Relaxed structures from a DFT study of Fe on Ga's site at the inversion domain boundary of the type IDB* on (10-10) in GaN (P63mc)

They can include metastable forms and reference structures, such as a clean host or a free molecule. Learned potentials proposed many of the starting structures, and made any amorphous part.

A guest at one site (FeGa143N144, net moment 5 μB), relaxed in r2SCAN:
288
Lattice="9.551 0 0 0 10.3685 0 0 0 33.1744" pbc="T T T"
N -0.001 3.194 0.872
N 3.185 3.193 0.869
N 6.365 3.193 0.869
Ga -0.001 5.147 0.874
Ga 3.183 5.146 0.874
Ga 6.367 5.146 0.874
N -0.001 8.378 0.873
N 3.184 8.378 0.873
N 6.366 8.378 0.873
Ga -0.001 10.332 0.874
Ga 3.184 10.331 0.873
Ga 6.366 10.331 0.873
N 1.592 0.601 1.792
N 4.775 0.601 1.793
N 7.958 0.601 1.792
Ga 1.592 2.554 1.787
Ga 4.775 2.555 1.791
Ga 7.957 2.554 1.787
N 1.591 5.786 1.791
N 4.775 5.785 1.793
N 7.959 5.786 1.791
Ga 1.591 7.739 1.79
Ga 4.775 7.738 1.791
Ga 7.958 7.739 1.79
N 1.606 3.2 3.621
N 4.775 3.193 3.631
N 7.943 3.2 3.621
Ga 4.775 5.147 3.634
Ga 1.593 5.152 3.632
Ga 7.957 5.152 3.632
N 1.593 8.377 3.63
N 4.775 8.378 3.63
N 7.957 8.377 3.63
Ga 1.594 10.332 3.632
Ga 4.775 10.333 3.633
Ga 7.956 10.332 3.632
Ga 3.185 2.55 4.544
Ga 6.365 2.55 4.544
Fe -0.001 2.555 4.545
Ga -0.001 7.738 4.543
Ga 3.184 7.735 4.543
Ga 6.366 7.735 4.543
N -0.001 0.59 4.551
N 3.183 0.6 4.551
N 6.366 0.6 4.551
N -0.001 5.786 4.551
N 3.184 5.786 4.552
N 6.366 5.786 4.552
N -0.001 3.209 6.408
N 3.183 3.203 6.385
N 6.367 3.203 6.385
Ga 3.183 5.148 6.399
Ga 6.366 5.148 6.399
Ga -0.001 5.151 6.402
N -0.001 8.386 6.386
N 3.183 8.388 6.384
N 6.366 8.388 6.384
Ga -0.001 10.331 6.403
Ga 3.183 10.332 6.399
Ga 6.367 10.332 6.399
N 1.592 0.591 7.283
N 4.775 0.592 7.281
N 7.958 0.591 7.283
Ga 1.594 2.572 7.276
Ga 4.775 2.573 7.273
Ga 7.956 2.572 7.276
N 1.593 5.778 7.281
N 4.775 5.776 7.281
N 7.957 5.778 7.281
Ga 1.592 7.758 7.273
Ga 4.775 7.757 7.272
Ga 7.958 7.758 7.273
Ga 1.592 0.656 9.229
Ga 4.775 0.657 9.228
Ga 7.958 0.656 9.229
N 1.593 2.636 9.224
N 4.775 2.638 9.22
N 7.957 2.636 9.224
Ga 1.592 5.841 9.227
Ga 4.775 5.841 9.227
Ga 7.958 5.841 9.227
N 1.592 7.823 9.219
N 4.775 7.823 9.219
N 7.958 7.823 9.22
N -0.001 0.026 10.116
N 3.184 0.026 10.116
N 6.366 0.026 10.116
Ga 0 3.266 10.1
Ga 3.184 3.266 10.103
Ga 6.366 3.266 10.103
N 0 5.211 10.114
N 3.183 5.211 10.115
N 6.367 5.211 10.115
Ga 0 8.45 10.101
Ga 3.183 8.45 10.101
Ga 6.366 8.45 10.101
N 0 2.629 11.949
N 3.184 2.629 11.95
N 6.366 2.629 11.95
N 0 7.813 11.948
N 3.183 7.813 11.948
N 6.367 7.813 11.948
Ga 0 0.679 11.957
Ga 3.183 0.679 11.957
Ga 6.367 0.679 11.957
Ga 0 5.863 11.956
Ga 3.183 5.863 11.956
Ga 6.367 5.863 11.956
N 1.591 0.036 12.868
N 4.775 0.035 12.868
N 7.959 0.036 12.868
Ga 1.591 3.265 12.865
Ga 4.775 3.266 12.867
Ga 7.959 3.265 12.865
N 1.591 5.22 12.868
N 4.775 5.22 12.868
N 7.959 5.22 12.867
Ga 1.591 8.45 12.865
Ga 4.775 8.45 12.865
Ga 7.959 8.45 12.865
Ga 1.591 0.675 14.707
Ga 4.775 0.675 14.707
Ga 7.959 0.675 14.707
N 1.591 2.628 14.706
N 4.775 2.628 14.706
N 7.959 2.628 14.706
Ga 1.591 5.86 14.707
Ga 4.775 5.86 14.707
Ga 7.959 5.86 14.707
N 1.591 7.813 14.705
N 4.775 7.813 14.706
N 7.959 7.813 14.705
N 0 0.036 15.624
N 3.183 0.036 15.624
N 6.367 0.036 15.624
Ga 0 3.267 15.624
Ga 3.183 3.267 15.624
Ga 6.367 3.267 15.624
N 0 5.22 15.624
N 3.183 5.22 15.624
N 6.367 5.22 15.624
Ga 0 8.451 15.623
Ga 3.183 8.451 15.624
Ga 6.367 8.451 15.624
Ga 0 0.675 17.463
Ga 3.183 0.675 17.463
Ga 6.367 0.675 17.463
N 0 2.628 17.462
N 3.183 2.628 17.462
N 6.367 2.628 17.462
Ga 0 5.859 17.463
Ga 3.183 5.859 17.463
Ga 6.367 5.859 17.463
N 0 7.812 17.462
N 3.183 7.812 17.462
N 6.367 7.812 17.462
N 1.591 0.036 18.381
N 4.775 0.036 18.381
N 7.959 0.036 18.381
Ga 1.591 3.268 18.38
Ga 4.775 3.268 18.379
Ga 7.959 3.268 18.38
N 1.591 5.221 18.381
N 4.775 5.221 18.381
N 7.959 5.221 18.381
Ga 1.591 8.452 18.379
Ga 4.775 8.452 18.379
Ga 7.959 8.452 18.379
Ga 1.591 0.674 20.221
Ga 4.775 0.674 20.221
Ga 7.959 0.674 20.221
N 1.591 2.628 20.219
N 4.775 2.628 20.219
N 7.959 2.628 20.219
Ga 1.591 5.858 20.221
Ga 4.775 5.858 20.221
Ga 7.959 5.858 20.221
N 1.591 7.812 20.218
N 4.775 7.812 20.218
N 7.959 7.812 20.218
N 0 0.037 21.138
N 3.183 0.037 21.138
N 6.367 0.037 21.138
Ga 0 3.271 21.13
Ga 3.183 3.271 21.13
Ga 6.367 3.271 21.13
N 0 5.221 21.138
N 3.183 5.221 21.138
N 6.367 5.221 21.138
Ga 0 8.456 21.13
Ga 3.183 8.456 21.13
Ga 6.367 8.456 21.13
Ga 0 0.675 22.985
Ga 3.183 0.675 22.985
Ga 6.367 0.675 22.985
N 0 2.619 22.971
N 3.183 2.619 22.971
N 6.367 2.619 22.971
Ga 0 5.859 22.985
Ga 3.183 5.859 22.985
Ga 6.367 5.859 22.985
N 0 7.804 22.971
N 3.183 7.804 22.971
N 6.367 7.804 22.971
N 1.591 0.046 23.867
N 4.775 0.046 23.867
N 7.959 0.046 23.867
Ga 1.591 3.249 23.858
Ga 4.775 3.249 23.858
Ga 7.959 3.249 23.858
N 1.591 5.231 23.867
N 4.775 5.231 23.867
N 7.959 5.231 23.867
Ga 1.591 8.434 23.858
Ga 4.775 8.434 23.858
Ga 7.959 8.434 23.858
N 1.591 3.183 25.804
N 4.775 3.183 25.804
N 7.959 3.183 25.804
Ga 1.591 5.164 25.813
Ga 4.775 5.164 25.813
Ga 7.959 5.164 25.813
N 1.591 8.367 25.804
N 4.775 8.367 25.804
N 7.959 8.367 25.804
Ga 1.591 10.348 25.813
Ga 4.775 10.348 25.813
Ga 7.959 10.348 25.813
N 0 0.61 26.7
N 3.183 0.61 26.7
N 6.367 0.61 26.7
Ga 0 2.555 26.685
Ga 3.183 2.555 26.685
Ga 6.367 2.555 26.685
N 0 5.794 26.7
N 3.183 5.794 26.7
N 6.367 5.794 26.7
Ga 0 7.739 26.686
Ga 3.183 7.739 26.686
Ga 6.367 7.739 26.686
N 0 3.192 28.533
N 3.183 3.192 28.532
N 6.367 3.192 28.532
Ga 0 5.142 28.541
Ga 3.183 5.142 28.541
Ga 6.367 5.142 28.541
N -0.001 8.377 28.533
N 3.183 8.377 28.533
N 6.367 8.377 28.533
Ga 0 10.327 28.541
Ga 3.183 10.327 28.541
Ga 6.367 10.327 28.541
Ga 1.591 2.556 29.449
Ga 4.775 2.556 29.448
Ga 7.959 2.556 29.449
Ga 4.775 7.74 29.45
N 1.591 0.601 29.453
N 4.775 0.601 29.452
N 7.959 0.601 29.453
N 1.591 5.786 29.453
N 4.775 5.786 29.452
N 7.959 5.786 29.453
Ga 1.591 7.74 29.45
Ga 7.959 7.74 29.45
N 1.591 3.193 31.289
N 4.775 3.193 31.288
N 7.959 3.193 31.29
Ga 1.591 5.146 31.292
Ga 4.775 5.146 31.292
Ga 7.959 5.146 31.292
N 1.591 8.377 31.291
N 4.775 8.377 31.29
N 7.959 8.377 31.291
Ga 1.591 10.33 31.292
Ga 4.775 10.33 31.291
Ga 7.959 10.33 31.292
N -0.001 0.601 32.21
N 3.183 0.601 32.209
N 6.367 0.601 32.209
Ga -0.001 2.555 32.208
Ga 3.184 2.554 32.206
Ga 6.366 2.554 32.206
N -0.001 5.786 32.209
N 3.183 5.785 32.21
N 6.367 5.785 32.21
Ga -0.001 7.739 32.209
Ga 3.183 7.739 32.209
Ga 6.367 7.739 32.209

A guest at one site (FeGa143N144, net moment 5 μB), relaxed in r2SCAN:
288
Lattice="9.551 0 0 0 10.3685 0 0 0 33.1744" pbc="T T T"
N 3.186 3.194 0.872
N 6.368 3.193 0.873
N 9.549 3.194 0.873
Ga -0.001 5.147 0.873
Ga 3.185 5.147 0.873
Ga 6.368 5.147 0.874
N 0 8.377 0.872
N 3.184 8.377 0.872
N 6.368 8.378 0.873
Ga 3.186 10.331 0.871
Ga 6.368 10.331 0.873
Ga 9.549 10.331 0.871
N 1.592 0.607 1.773
N 4.776 0.601 1.792
N 7.959 0.601 1.792
Ga 1.592 2.558 1.789
Ga 4.776 2.554 1.791
Ga 7.959 2.554 1.791
N 1.592 5.783 1.791
N 4.776 5.786 1.793
N 7.959 5.786 1.793
Ga 1.592 7.737 1.788
Ga 4.776 7.739 1.791
Ga 7.96 7.739 1.791
N 1.592 3.195 3.631
N 4.777 3.194 3.63
N 7.958 3.194 3.63
Ga 4.777 5.148 3.633
Ga 7.958 5.148 3.633
Ga 1.592 5.151 3.634
N 1.592 8.365 3.631
N 4.776 8.377 3.631
N 7.959 8.377 3.631
Fe 1.592 10.334 3.633
Ga 4.777 10.331 3.632
Ga 7.958 10.331 3.633
Ga 6.368 2.549 4.543
Ga 3.186 2.554 4.544
Ga 9.549 2.554 4.544
Ga 3.186 7.733 4.544
Ga 6.368 7.734 4.543
Ga 9.549 7.733 4.544
N 3.199 0.607 4.561
N 6.367 0.599 4.551
N 9.536 0.607 4.561
N 3.186 5.782 4.552
N 6.368 5.785 4.552
N 9.549 5.782 4.552
N 0 3.203 6.387
N 3.184 3.203 6.387
N 6.368 3.201 6.384
Ga 0 5.147 6.401
Ga 3.184 5.147 6.401
Ga 6.368 5.146 6.399
N -0.001 8.386 6.385
N 3.185 8.386 6.385
N 6.368 8.386 6.384
Ga 3.185 10.331 6.404
Ga 6.368 10.332 6.399
Ga 9.55 10.331 6.404
N 1.592 0.591 7.282
N 4.778 0.59 7.286
N 7.957 0.59 7.286
Ga 1.592 2.572 7.273
Ga 4.776 2.571 7.273
Ga 7.959 2.571 7.273
N 1.592 5.776 7.281
N 4.776 5.775 7.281
N 7.959 5.775 7.281
Ga 1.592 7.757 7.272
Ga 4.777 7.756 7.273
Ga 7.959 7.756 7.273
Ga 1.592 0.658 9.229
Ga 4.777 0.658 9.231
Ga 7.959 0.658 9.231
N 1.592 2.639 9.219
N 4.776 2.639 9.219
N 7.959 2.639 9.219
Ga 1.592 5.842 9.228
Ga 4.776 5.842 9.228
Ga 7.959 5.842 9.228
N 1.592 7.824 9.218
N 4.776 7.824 9.219
N 7.959 7.824 9.219
N 0 0.028 10.116
N 3.184 0.028 10.116
N 6.368 0.028 10.118
Ga 0 3.268 10.101
Ga 3.184 3.268 10.101
Ga 6.368 3.268 10.101
N 0 5.212 10.115
N 3.184 5.212 10.115
N 6.368 5.212 10.116
Ga 0 8.452 10.1
Ga 3.184 8.452 10.1
Ga 6.368 8.451 10.101
N 0 2.63 11.948
N 3.184 2.63 11.948
N 6.368 2.63 11.949
N 0 7.814 11.948
N 3.184 7.814 11.948
N 6.368 7.814 11.949
Ga 0 0.68 11.957
Ga 3.184 0.68 11.957
Ga 6.368 0.68 11.958
Ga 0 5.864 11.956
Ga 3.184 5.864 11.956
Ga 6.368 5.864 11.957
N 1.592 0.037 12.868
N 4.776 0.037 12.868
N 7.96 0.037 12.868
Ga 1.592 3.267 12.865
Ga 4.776 3.266 12.865
Ga 7.96 3.266 12.865
N 1.592 5.221 12.868
N 4.776 5.221 12.868
N 7.96 5.221 12.868
Ga 1.592 8.451 12.865
Ga 4.776 8.451 12.865
Ga 7.96 8.451 12.865
Ga 1.592 0.676 14.707
Ga 4.776 0.676 14.707
Ga 7.96 0.676 14.707
N 1.592 2.629 14.705
N 4.776 2.629 14.705
N 7.959 2.629 14.705
Ga 1.592 5.861 14.707
Ga 4.776 5.861 14.707
Ga 7.96 5.861 14.707
N 1.592 7.814 14.705
N 4.776 7.814 14.705
N 7.96 7.814 14.705
N 0 0.037 15.625
N 3.184 0.037 15.625
N 6.368 0.037 15.624
Ga 0 3.268 15.623
Ga 3.184 3.268 15.623
Ga 6.368 3.268 15.623
N 0 5.221 15.624
N 3.184 5.221 15.624
N 6.368 5.221 15.624
Ga 0 8.452 15.623
Ga 3.184 8.452 15.623
Ga 6.368 8.452 15.623
Ga 0 0.676 17.463
Ga 3.184 0.676 17.463
Ga 6.368 0.676 17.463
N 0 2.629 17.462
N 3.184 2.629 17.462
N 6.368 2.629 17.462
Ga 0 5.86 17.463
Ga 3.184 5.86 17.463
Ga 6.368 5.86 17.463
N 0 7.813 17.462
N 3.184 7.813 17.462
N 6.368 7.813 17.462
N 1.592 0.037 18.381
N 4.776 0.037 18.381
N 7.959 0.037 18.381
Ga 1.592 3.268 18.379
Ga 4.776 3.268 18.379
Ga 7.959 3.268 18.379
N 1.592 5.221 18.381
N 4.776 5.221 18.381
N 7.959 5.221 18.381
Ga 1.592 8.453 18.379
Ga 4.776 8.453 18.379
Ga 7.959 8.453 18.379
Ga 1.592 0.674 20.221
Ga 4.776 0.674 20.221
Ga 7.959 0.674 20.221
N 1.592 2.629 20.218
N 4.776 2.629 20.218
N 7.959 2.629 20.218
Ga 1.592 5.858 20.221
Ga 4.776 5.858 20.221
Ga 7.959 5.858 20.221
N 1.592 7.813 20.218
N 4.776 7.813 20.218
N 7.959 7.813 20.218
N 0 0.038 21.138
N 3.184 0.038 21.138
N 6.368 0.038 21.138
Ga 0 3.272 21.13
Ga 3.184 3.272 21.13
Ga 6.368 3.272 21.13
N 0 5.222 21.138
N 3.184 5.222 21.138
N 6.368 5.222 21.138
Ga 0 8.456 21.13
Ga 3.184 8.456 21.13
Ga 6.368 8.456 21.13
Ga 0 0.675 22.985
Ga 3.184 0.675 22.985
Ga 6.368 0.675 22.985
N 0 2.62 22.971
N 3.184 2.62 22.971
N 6.368 2.62 22.971
Ga 0 5.859 22.985
Ga 3.184 5.859 22.985
Ga 6.368 5.859 22.985
N 0 7.804 22.971
N 3.184 7.804 22.971
N 6.368 7.804 22.971
N 1.592 0.047 23.867
N 4.776 0.047 23.866
N 7.96 0.047 23.866
Ga 1.592 3.25 23.858
Ga 4.776 3.25 23.858
Ga 7.959 3.25 23.858
N 1.592 5.231 23.867
N 4.776 5.231 23.867
N 7.959 5.231 23.867
Ga 1.592 8.434 23.858
Ga 4.776 8.434 23.858
Ga 7.959 8.434 23.858
N 1.592 3.183 25.804
N 4.776 3.183 25.804
N 7.96 3.183 25.804
Ga 1.592 5.165 25.813
Ga 4.776 5.165 25.813
Ga 7.96 5.165 25.813
N 1.592 8.367 25.804
N 4.776 8.367 25.804
N 7.96 8.367 25.804
Ga 1.592 10.349 25.813
Ga 4.776 10.349 25.813
Ga 7.96 10.349 25.813
N 0 0.61 26.7
N 3.184 0.61 26.7
N 6.368 0.61 26.699
Ga 0 2.555 26.686
Ga 3.184 2.555 26.686
Ga 6.368 2.555 26.685
N 0 5.795 26.7
N 3.184 5.795 26.7
N 6.368 5.794 26.7
Ga 0 7.739 26.686
Ga 3.184 7.739 26.686
Ga 6.368 7.739 26.685
N 0 3.193 28.533
N 3.184 3.193 28.533
N 6.368 3.193 28.533
Ga 0 5.142 28.541
Ga 3.184 5.142 28.541
Ga 6.368 5.142 28.541
N 0 8.377 28.533
N 3.184 8.377 28.533
N 6.368 8.377 28.533
Ga 0 10.327 28.541
Ga 3.184 10.327 28.541
Ga 6.368 10.327 28.54
Ga 4.776 2.556 29.45
Ga 7.959 2.556 29.45
Ga 1.592 7.74 29.45
Ga 4.776 7.74 29.45
Ga 7.959 7.74 29.45
N 1.592 0.601 29.452
N 4.776 0.602 29.451
N 7.959 0.602 29.451
Ga 1.592 2.556 29.45
N 1.592 5.786 29.453
N 4.776 5.786 29.453
N 7.959 5.786 29.453
N 1.592 3.193 31.291
N 4.776 3.193 31.29
N 7.959 3.193 31.29
Ga 1.592 5.146 31.292
Ga 4.776 5.146 31.292
Ga 7.959 5.146 31.292
N 1.592 8.378 31.29
N 4.776 8.377 31.29
N 7.959 8.377 31.29
Ga 1.592 10.331 31.292
Ga 4.777 10.33 31.29
Ga 7.958 10.33 31.29
N 3.186 0.601 32.206
N 6.368 0.601 32.209
N 9.549 0.601 32.206
Ga 0 2.554 32.209
Ga 3.184 2.554 32.209
Ga 6.368 2.555 32.209
N 0 5.786 32.209
N 3.184 5.786 32.209
N 6.368 5.785 32.21
Ga 0 7.739 32.208
Ga 3.184 7.739 32.208
Ga 6.368 7.739 32.209

A guest at one site (FeGa143N144, net moment 5 μB), relaxed in r2SCAN:
288
Lattice="9.551 0 0 0 10.3685 0 0 0 33.1744" pbc="T T T"
N 0 3.195 0.873
N 3.185 3.194 0.872
N 6.366 3.194 0.872
Ga 3.185 5.147 0.874
Ga 6.367 5.147 0.874
Ga 0 5.15 0.874
N 0 8.365 0.873
N 3.184 8.377 0.873
N 6.367 8.377 0.873
Fe 0 10.333 0.874
Ga 3.186 10.33 0.873
Ga 6.366 10.33 0.873
N 1.608 0.607 1.803
N 4.776 0.6 1.793
N 7.944 0.607 1.803
Ga 1.594 2.558 1.793
Ga 4.776 2.553 1.791
Ga 7.958 2.558 1.793
N 1.594 5.783 1.794
N 4.776 5.785 1.794
N 7.958 5.783 1.794
Ga 1.595 7.737 1.793
Ga 4.776 7.738 1.792
Ga 7.957 7.737 1.793
N 1.592 3.194 3.633
N 4.776 3.193 3.631
N 7.96 3.194 3.633
Ga 1.592 5.148 3.635
Ga 4.776 5.147 3.634
Ga 7.959 5.148 3.635
N 1.593 8.378 3.632
N 4.776 8.378 3.631
N 7.959 8.378 3.632
Ga 1.593 10.332 3.638
Ga 4.776 10.333 3.634
Ga 7.958 10.332 3.638
Ga 3.184 2.549 4.543
Ga 6.367 2.549 4.543
Ga 0 2.55 4.544
Ga 0 7.735 4.543
Ga 3.185 7.734 4.544
Ga 6.367 7.734 4.544
N 0 0.6 4.552
N 3.186 0.6 4.556
N 6.366 0.6 4.556
N 0 5.785 4.551
N 3.185 5.784 4.552
N 6.367 5.784 4.552
N 0 3.202 6.385
N 3.184 3.202 6.385
N 6.367 3.202 6.385
Ga 0 5.147 6.399
Ga 3.184 5.147 6.399
Ga 6.367 5.147 6.399
N 0 8.386 6.384
N 3.184 8.386 6.385
N 6.367 8.386 6.385
Ga 0 10.331 6.4
Ga 3.185 10.331 6.402
Ga 6.367 10.331 6.402
N 1.592 0.59 7.282
N 4.776 0.59 7.283
N 7.96 0.59 7.282
Ga 1.592 2.572 7.272
Ga 4.776 2.572 7.272
Ga 7.959 2.572 7.272
N 1.592 5.775 7.281
N 4.776 5.775 7.281
N 7.959 5.775 7.281
Ga 1.592 7.756 7.272
Ga 4.776 7.756 7.272
Ga 7.96 7.756 7.272
Ga 1.592 0.658 9.228
Ga 4.776 0.658 9.229
Ga 7.96 0.658 9.228
N 1.592 2.639 9.218
N 4.776 2.639 9.219
N 7.959 2.639 9.218
Ga 1.592 5.842 9.227
Ga 4.776 5.842 9.227
Ga 7.96 5.842 9.227
N 1.592 7.823 9.218
N 4.776 7.823 9.218
N 7.96 7.823 9.218
N 0 0.028 10.115
N 3.184 0.028 10.115
N 6.368 0.028 10.115
Ga 0 3.267 10.1
Ga 3.184 3.267 10.1
Ga 6.368 3.267 10.1
N 0 5.212 10.114
N 3.184 5.212 10.114
N 6.368 5.212 10.114
Ga 0 8.451 10.1
Ga 3.184 8.451 10.1
Ga 6.368 8.451 10.1
N 0 2.63 11.947
N 3.184 2.63 11.947
N 6.368 2.63 11.947
N 0 7.814 11.947
N 3.184 7.814 11.947
N 6.368 7.814 11.947
Ga 0 0.68 11.956
Ga 3.184 0.68 11.956
Ga 6.368 0.68 11.956
Ga 0 5.864 11.955
Ga 3.184 5.864 11.955
Ga 6.368 5.864 11.955
N 1.592 0.036 12.867
N 4.776 0.036 12.867
N 7.96 0.036 12.867
Ga 1.592 3.266 12.864
Ga 4.776 3.266 12.864
Ga 7.96 3.266 12.864
N 1.592 5.221 12.867
N 4.776 5.221 12.867
N 7.96 5.221 12.867
Ga 1.592 8.45 12.864
Ga 4.776 8.45 12.864
Ga 7.96 8.45 12.864
Ga 1.592 0.676 14.706
Ga 4.776 0.676 14.706
Ga 7.96 0.676 14.706
N 1.592 2.629 14.704
N 4.776 2.629 14.704
N 7.96 2.629 14.704
Ga 1.592 5.86 14.706
Ga 4.776 5.86 14.706
Ga 7.96 5.86 14.706
N 1.592 7.813 14.704
N 4.776 7.813 14.704
N 7.96 7.813 14.704
N 0 0.036 15.623
N 3.184 0.036 15.623
N 6.368 0.036 15.623
Ga 0 3.267 15.622
Ga 3.184 3.267 15.622
Ga 6.368 3.267 15.622
N 0 5.221 15.623
N 3.184 5.221 15.623
N 6.368 5.221 15.623
Ga 0 8.452 15.622
Ga 3.184 8.452 15.622
Ga 6.368 8.452 15.622
Ga 0 0.675 17.462
Ga 3.184 0.675 17.462
Ga 6.368 0.675 17.462
N 0 2.629 17.461
N 3.184 2.629 17.461
N 6.368 2.629 17.461
Ga 0 5.859 17.462
Ga 3.184 5.859 17.462
Ga 6.368 5.859 17.462
N 0 7.813 17.461
N 3.184 7.813 17.461
N 6.368 7.813 17.461
N 1.592 0.037 18.38
N 4.776 0.037 18.38
N 7.96 0.037 18.38
Ga 1.592 3.268 18.378
Ga 4.776 3.268 18.378
Ga 7.96 3.268 18.378
N 1.592 5.221 18.38
N 4.776 5.221 18.38
N 7.96 5.221 18.38
Ga 1.592 8.452 18.378
Ga 4.776 8.452 18.378
Ga 7.96 8.452 18.378
Ga 1.592 0.674 20.22
Ga 4.776 0.674 20.22
Ga 7.96 0.674 20.22
N 1.592 2.628 20.217
N 4.776 2.628 20.217
N 7.96 2.628 20.217
Ga 1.592 5.858 20.22
Ga 4.776 5.858 20.22
Ga 7.96 5.858 20.22
N 1.592 7.812 20.217
N 4.776 7.812 20.217
N 7.96 7.812 20.217
N 0 0.037 21.137
N 3.184 0.037 21.137
N 6.368 0.037 21.137
Ga 0 3.271 21.129
Ga 3.184 3.271 21.129
Ga 6.368 3.271 21.129
N 0 5.221 21.137
N 3.184 5.221 21.137
N 6.368 5.221 21.137
Ga 0 8.456 21.129
Ga 3.184 8.456 21.129
Ga 6.368 8.456 21.129
Ga 0 0.675 22.984
Ga 3.184 0.675 22.984
Ga 6.368 0.675 22.984
N 0 2.619 22.97
N 3.184 2.619 22.97
N 6.368 2.62 22.97
Ga 0 5.859 22.985
Ga 3.184 5.859 22.984
Ga 6.368 5.859 22.984
N 0 7.804 22.97
N 3.184 7.804 22.97
N 6.368 7.804 22.97
N 1.592 0.046 23.865
N 4.776 0.046 23.865
N 7.96 0.046 23.865
Ga 1.592 3.249 23.857
Ga 4.776 3.25 23.857
Ga 7.96 3.249 23.857
N 1.592 5.231 23.866
N 4.776 5.231 23.866
N 7.96 5.231 23.866
Ga 1.592 8.434 23.857
Ga 4.776 8.433 23.856
Ga 7.96 8.434 23.857
N 1.592 3.183 25.804
N 4.776 3.183 25.803
N 7.96 3.183 25.804
Ga 1.592 5.164 25.812
Ga 4.776 5.164 25.812
Ga 7.96 5.164 25.812
N 1.592 8.367 25.803
N 4.776 8.367 25.803
N 7.959 8.367 25.803
Ga 1.592 10.349 25.812
Ga 4.776 10.349 25.81
Ga 7.96 10.349 25.812
N 0 0.61 26.699
N 3.185 0.61 26.698
N 6.367 0.61 26.698
Ga 0 2.555 26.685
Ga 3.184 2.555 26.685
Ga 6.368 2.555 26.685
N 0 5.794 26.7
N 3.184 5.794 26.699
N 6.368 5.794 26.699
Ga 0 7.739 26.685
Ga 3.184 7.739 26.684
Ga 6.367 7.739 26.684
N 0 3.192 28.533
N 3.184 3.193 28.532
N 6.368 3.193 28.532
Ga 0 5.142 28.541
Ga 3.184 5.142 28.54
Ga 6.367 5.142 28.54
N 0 8.377 28.532
N 3.185 8.376 28.532
N 6.367 8.376 28.532
Ga 0 10.327 28.54
Ga 3.185 10.326 28.538
Ga 6.366 10.326 28.538
N 1.595 0.601 29.448
N 7.957 0.601 29.448
Ga 1.592 2.555 29.449
Ga 4.776 2.556 29.449
Ga 7.959 2.555 29.449
Ga 1.592 7.74 29.448
Ga 4.776 7.74 29.45
Ga 7.959 7.74 29.448
N 4.776 0.601 29.452
N 1.592 5.786 29.452
N 4.776 5.786 29.452
N 7.959 5.786 29.452
N 1.594 3.194 31.289
N 4.776 3.193 31.29
N 7.958 3.194 31.289
Ga 1.593 5.147 31.291
Ga 4.776 5.146 31.292
Ga 7.958 5.147 31.291
N 1.592 8.377 31.289
N 4.776 8.378 31.29
N 7.959 8.377 31.289
Ga 1.595 10.33 31.288
Ga 4.776 10.331 31.291
Ga 7.957 10.33 31.288
N 0 0.608 32.19
N 3.184 0.601 32.209
N 6.367 0.601 32.209
Ga 0 2.559 32.206
Ga 3.184 2.555 32.209
Ga 6.367 2.555 32.209
N 0 5.784 32.208
N 3.184 5.786 32.21
N 6.367 5.786 32.21
Ga 0 7.738 32.205
Ga 3.184 7.739 32.209
Ga 6.368 7.739 32.209
